Relaxed surfaces of Ca2PaN3 (C2/c)

Miller indices refer to the conventional cell with roughly a = 6.1 Å, b = 10.6 Å, c = 11.6 Å, beta = 100.2°. A slab's termination, or an adsorbate's site, needn't be the most stable one. Unless it was free, the lattice is the bulk crystal's, which may come from another functional.

A (101) slab (40 Ca, 60 N and 20 Pa atoms), relaxed in r2SCAN:
120
Lattice="10.5967 0 0 0 14.0142 0 0 0 25.7893" pbc="T T F"
N 4.407 4.742 7.949
Pa 2.62 6.216 7.945
Pa 6.185 6.188 7.937
N 0.892 11.749 7.949
Pa 2.678 13.223 7.945
Pa 9.71 13.195 7.937
N 0.895 0.657 8.007
N 8.167 0.725 7.965
N 4.229 0.782 7.996
Ca 6.182 2.585 7.989
Ca 9.71 2.632 7.955
Ca 2.665 2.658 7.996
Ca 9.702 6.181 7.956
N 4.403 7.664 8.007
N 7.728 7.732 7.965
N 1.069 7.789 7.996
Ca 6.185 9.639 7.955
Ca 9.713 9.592 7.989
Ca 2.633 9.665 7.996
Ca 6.193 13.188 7.956
N 1.048 4.528 8.152
N 7.76 4.488 8.158
N 4.25 11.535 8.152
N 8.135 11.495 8.158
N 2.529 6.063 10.187
N 6.283 6.071 10.205
N 2.77 13.071 10.187
N 9.612 13.078 10.205
Ca 0.871 0.868 10.436
Ca 4.432 0.896 10.402
Ca 7.955 0.873 10.408
N 9.721 2.881 10.371
Pa 0.877 4.399 10.411
Ca 4.409 4.401 10.397
Pa 7.94 4.385 10.407
N 9.705 5.893 10.447
Ca 0.866 7.903 10.402
Ca 4.428 7.875 10.436
Ca 7.94 7.88 10.408
N 6.174 9.888 10.371
Ca 0.89 11.408 10.397
Pa 4.421 11.406 10.411
Pa 7.955 11.392 10.407
N 6.19 12.9 10.447
N 6.31 2.71 10.548
N 9.585 9.717 10.548
N 2.496 2.744 10.589
N 2.802 9.751 10.589
N 7.792 4.269 12.713
N 8.103 11.276 12.713
N 1.02 4.302 12.752
N 4.278 11.309 12.752
N 4.415 1.101 12.879
Pa 2.649 2.613 12.895
Pa 6.17 2.613 12.895
Ca 9.705 2.613 12.895
N 4.415 4.125 12.911
Ca 2.649 6.116 12.895
Ca 6.165 6.129 12.878
Ca 9.73 6.104 12.911
N 0.884 8.108 12.879
Pa 2.649 9.62 12.895
Ca 6.19 9.62 12.895
Pa 9.725 9.62 12.895
N 0.884 11.132 12.911
Ca 2.649 13.124 12.895
Ca 6.165 13.111 12.911
Ca 9.73 13.136 12.878
N 1.02 0.924 13.037
N 4.278 7.931 13.037
N 7.792 0.957 13.077
N 8.103 7.964 13.077
N 2.496 2.482 15.2
N 6.31 2.515 15.241
N 2.802 9.489 15.2
N 9.585 9.523 15.241
N 6.19 6.34 15.342
N 9.705 13.347 15.342
Pa 0.877 0.827 15.378
Ca 4.409 0.825 15.393
Pa 7.94 0.841 15.382
N 9.721 2.345 15.418
Ca 4.432 4.33 15.388
Ca 0.871 4.358 15.354
Ca 7.955 4.353 15.382
Ca 0.89 7.832 15.393
Pa 4.421 7.834 15.378
Pa 7.955 7.848 15.382
N 6.174 9.352 15.418
Ca 0.866 11.337 15.388
Ca 4.428 11.365 15.354
Ca 7.94 11.36 15.382
N 2.77 6.169 15.602
N 9.612 6.161 15.584
N 2.529 13.177 15.602
N 6.283 13.169 15.584
N 1.048 0.698 17.638
N 7.76 0.738 17.631
N 4.25 7.705 17.638
N 8.135 7.745 17.631
N 4.407 0.484 17.84
Ca 2.665 2.568 17.793
Ca 6.182 2.64 17.801
Ca 9.71 2.594 17.834
N 4.229 4.443 17.793
N 8.167 4.5 17.824
N 0.895 4.569 17.782
Pa 2.678 6.017 17.844
Ca 6.193 6.052 17.833
N 0.892 7.491 17.84
Ca 2.633 9.575 17.793
Ca 6.185 9.601 17.834
Ca 9.713 9.648 17.801
N 1.069 11.451 17.793
N 7.728 11.507 17.824
N 4.403 11.576 17.782
Pa 2.62 13.024 17.844
Ca 9.702 13.059 17.833
Pa 9.71 6.045 17.853
Pa 6.185 13.052 17.853

A (13-3) slab (40 Ca, 60 N and 20 Pa atoms), relaxed in r2SCAN:
120
Lattice="10.5921 0 0 3.515 14.0046 0 0 0 25.8086" pbc="T T F"
Pa 6.187 2.583 7.948
Pa 2.625 9.593 7.942
Pa 6.195 9.577 7.945
N 4.412 11.031 7.948
N 1.07 1.003 8.002
N 7.733 1.039 7.976
N 4.401 1.118 8.018
Pa 2.621 2.576 7.953
Ca 9.699 2.617 7.963
N 4.41 4.04 7.959
Ca 2.646 6.148 8.002
Ca 6.161 6.142 8.007
Ca 9.692 6.205 7.953
N 7.741 8.034 7.974
N 4.408 8.087 8.033
N 11.675 8.05 7.969
Ca 9.704 9.613 7.957
Ca 6.152 13.137 8.004
Ca 9.697 13.141 7.964
Ca 13.212 13.212 7.994
N 7.767 4.276 8.168
N 11.64 4.265 8.159
N 7.772 11.272 8.163
N 11.64 11.299 8.161
N 2.525 2.727 10.196
N 6.28 2.705 10.215
N 2.527 9.737 10.19
N 6.284 9.724 10.193
N 9.705 5.939 10.341
Ca 0.867 0.886 10.409
Ca 4.424 0.911 10.445
Ca 7.936 0.902 10.419
Ca 4.404 4.38 10.413
Pa 7.934 4.397 10.418
Pa 11.47 4.395 10.412
Ca 4.407 7.908 10.428
Ca 7.962 7.902 10.416
Ca 11.442 7.908 10.413
Ca 4.403 11.386 10.396
Pa 7.93 11.387 10.421
Pa 11.472 11.396 10.413
N 9.692 12.897 10.382
N 9.705 2.903 10.457
N 9.705 9.862 10.461
N 2.504 6.042 10.594
N 6.302 6.041 10.595
N 6.309 13.045 10.596
N 13.099 13.076 10.557
N 7.795 4.512 12.724
N 7.779 11.509 12.734
N 11.622 11.517 12.723
N 11.604 4.486 12.751
N 0.888 0.677 12.882
Ca 2.646 2.67 12.904
Ca 6.161 2.651 12.889
Ca 9.722 2.689 12.919
N 4.404 4.662 12.926
Pa 2.642 6.176 12.905
Pa 6.166 6.167 12.906
Ca 9.699 6.179 12.904
N 4.409 7.721 12.87
Ca 2.675 9.676 12.902
Ca 6.131 9.668 12.907
Ca 9.699 9.672 12.904
N 4.398 11.623 12.939
Pa 6.165 13.168 12.903
Ca 9.699 13.165 12.904
Pa 13.232 13.177 12.903
N 8.088 0.827 13.085
N 4.28 0.853 13.057
N 7.776 7.827 13.086
N 11.62 7.835 13.075
N 2.498 6.299 15.212
N 6.302 13.302 15.214
N 13.097 13.303 15.214
N 6.3 6.268 15.251
N 9.694 9.482 15.347
Pa 4.414 0.944 15.396
Pa 7.949 0.942 15.391
Ca 0.888 0.96 15.396
N 6.178 2.437 15.352
Ca 7.947 4.438 15.389
Ca 11.459 4.428 15.363
Ca 4.424 4.453 15.4
N 9.706 6.447 15.426
Pa 7.927 7.948 15.396
Ca 4.403 7.958 15.413
Pa 11.468 7.957 15.387
Ca 4.4 11.436 15.381
Ca 7.956 11.436 15.396
Ca 11.436 11.442 15.392
N 9.694 13.405 15.468
N 2.766 2.612 15.612
N 9.603 2.635 15.594
N 2.522 9.62 15.616
N 6.28 9.607 15.618
N 4.243 1.074 17.649
N 8.117 1.063 17.64
N 7.759 8.045 17.647
N 11.626 8.072 17.645
N 0.881 1.3 17.85
Ca 6.184 2.722 17.846
N 11.482 4.222 17.79
N 4.221 4.336 17.807
N 8.15 4.3 17.832
Ca 6.187 6.132 17.815
Ca 2.654 6.207 17.805
Ca 9.701 6.203 17.844
N 4.398 11.257 17.776
N 7.724 11.294 17.839
N 11.657 11.31 17.834
Ca 6.16 13.196 17.806
Ca 13.238 13.202 17.802
Pa 2.67 2.763 17.856
Pa 9.697 2.757 17.86
N 4.395 8.313 17.86
Ca 9.695 9.731 17.852
Pa 2.611 9.767 17.864
Pa 6.182 9.751 17.867
Ca 9.707 13.139 17.855
